Relaxed structures: Cc Cu2SiSe3(010) on P4mm BaTiO3(110)

1 cell of Cu2SiSe3(010) on 2 of BaTiO3(110), with [100] along [1-11]; the film is strained by +4.1% and +3.8% in the plane and −2.7% along its normal. The learned potential PET-MAD placed the film on the substrate, for up to three pairs of terminations. DFT then relaxed up to 6 Å on each side of the interface, with the rest of the substrate held and the rest of the film rigid, and the same atoms of each slab alone.

The interface (14 Ba, 16 Cu, 42 O, 24 Se, 8 Si and 14 Ti atoms), relaxed in r2SCAN+rVV10:
118
Lattice="4.0379 5.6231 0 -4.0379 5.6231 0 0 0 56" pbc="T T F"
O -2.065 7.019 7.017
O 1.973 7.019 7.017
Ba -0.002 5.618 8.039
Ba -0.002 11.241 8.039
O -0.074 2.929 8.2
O -0.074 8.552 8.2
Ti -1.979 8.215 8.281
Ti 2.059 8.215 8.281
O -2.082 4.353 9.524
O 1.956 4.353 9.524
O -2.053 7.079 9.688
O 1.985 7.079 9.688
Ba 0.016 2.79 11.037
Ti -1.935 5.542 10.994
Ti 2.103 5.542 10.994
O -0.091 5.612 10.992
O 3.947 5.612 10.992
Ba 0.016 8.413 11.037
O -2.063 4.217 12.42
O 1.974 4.217 12.42
O -2.064 7.029 12.42
O 1.974 7.029 12.42
Ti -1.951 2.812 13.825
O -0.085 2.812 13.825
Ba -4.025 5.623 13.825
Ba 0.013 5.623 13.825
Ti -1.951 8.435 13.825
O -0.085 8.435 13.825
O -2.063 4.217 15.231
O 1.974 4.217 15.231
O -2.064 7.029 15.231
O 1.974 7.029 15.231
Ba 0.013 2.812 16.637
Ti -1.951 5.623 16.637
O -0.085 5.623 16.637
Ti 2.087 5.623 16.637
O 3.953 5.623 16.637
Ba 0.013 8.435 16.637
O -2.063 4.217 18.043
O 1.974 4.217 18.043
O -2.064 7.029 18.043
O 1.974 7.029 18.043
Ti -1.951 2.812 19.449
O -0.085 2.812 19.449
Ba -4.025 5.623 19.449
Ba 0.013 5.623 19.449
Ti -1.951 8.435 19.449
O -0.085 8.435 19.449
O -2.06 4.224 20.91
O 1.977 4.233 20.912
O 1.97 7.037 20.854
O -2.071 7.057 20.874
Ba 0.012 2.83 22.228
Ti 2.1 5.641 22.249
Ba 0.013 8.455 22.223
Ti -1.94 5.579 22.282
O -0.101 5.646 22.296
O 3.933 5.653 22.294
O 1.952 7.105 23.584
O -2.067 7.099 23.69
O -2.111 4.401 23.787
O 1.941 4.387 23.839
O -0.091 2.891 24.92
Ti -1.952 8.433 24.881
Ti -1.94 2.702 24.95
O -0.122 8.528 24.953
Ba 0.007 0.094 25.338
Ba -0.018 5.724 25.299
O 1.948 7.148 26.288
O -2.131 7.387 26.551
Cu 1.842 8.307 27.925
Se -0.027 3.903 27.997
Si -2.183 8.186 27.998
Se -0.308 9.536 28.041
Se -2.198 6.704 29.736
Cu -0.152 5.424 29.846
Cu 3.798 5.458 29.878
Se 1.813 6.823 29.877
Cu 1.68 2.477 31.662
Se -0.261 3.913 31.746
Si 1.95 8.163 31.714
Se -0.14 9.486 31.766
Cu -0.312 5.342 33.645
Se -2.315 6.732 33.643
Se 1.881 6.673 33.591
Si -0.078 10.953 33.631
Se -0.214 9.583 35.442
Cu 1.792 8.224 35.478
Cu 1.797 2.599 35.559
Se -0.214 3.959 35.596
Si -0.072 5.331 37.406
Cu 3.732 5.345 37.392
Se -2.158 6.67 37.443
Se 1.729 6.734 37.393
Se -0.138 3.861 39.276
Si -2.097 8.141 39.315
Cu 1.707 8.154 39.33
Se -0.296 9.544 39.327
Se -2.233 6.771 41.126
Cu -0.227 5.412 41.163
Cu 3.816 5.411 41.243
Se 1.805 6.771 41.281
Cu 1.714 2.533 43.077
Se -0.29 3.922 43.077
Si 1.946 8.143 43.09
Se -0.139 9.482 43.128
Se 1.891 6.662 44.95
Se -2.308 6.709 44.975
Si -0.08 10.936 45.01
Cu -0.338 5.297 45.105
Se -0.221 9.564 46.8
Cu 1.796 8.189 46.875
Se -0.178 3.863 47.024
Cu -2.208 8.101 46.963
Cu -0.135 0.287 48.136
Si -0.192 5.788 48.167
Se 1.706 6.754 48.834
Se -2.059 6.73 48.953

The strained slab of Cc Cu2SiSe3(010) alone (16 Cu, 24 Se and 8 Si atoms), relaxed in r2SCAN+rVV10:
48
Lattice="4.0379 5.6231 0 -4.0379 5.6231 0 0 0 34.56" pbc="T T F"
Se -0.015 3.91 6.7
Se -0.276 9.562 6.814
Si 1.856 2.989 7.536
Cu -2.135 3.081 7.478
Se -2.164 6.641 8.611
Cu -0.138 5.293 8.668
Cu 3.829 5.385 8.751
Se 1.829 6.751 8.842
Cu 1.693 2.459 10.508
Si 1.972 8.121 10.642
Se -0.255 3.896 10.661
Se -0.098 9.464 10.693
Se 1.901 6.668 12.513
Cu -0.292 5.337 12.567
Se -2.295 6.727 12.564
Si -0.058 10.948 12.552
Cu 1.812 8.219 14.4
Se -0.194 9.578 14.363
Cu 1.817 2.595 14.48
Se -0.194 3.954 14.517
Si -0.052 5.326 16.327
Cu 3.752 5.34 16.314
Se 1.749 6.729 16.314
Se -2.138 6.665 16.364
Se -0.118 3.856 18.197
Si -2.077 8.136 18.237
Se -0.276 9.539 18.249
Cu 1.727 8.149 18.251
Se -2.213 6.766 20.048
Cu -0.207 5.407 20.084
Cu 3.836 5.406 20.164
Se 1.825 6.766 20.202
Cu 1.734 2.528 21.998
Se -0.27 3.917 21.998
Si 1.966 8.138 22.012
Se -0.119 9.477 22.049
Se -2.288 6.704 23.896
Se 1.911 6.657 23.871
Si -0.06 10.931 23.931
Cu -0.318 5.292 24.027
Se -0.201 9.559 25.721
Cu 1.816 8.184 25.797
Se -0.158 3.859 25.945
Cu -2.188 8.096 25.884
Cu -0.115 0.282 27.057
Si -0.172 5.783 27.088
Se 1.726 6.749 27.755
Se -2.039 6.726 27.875
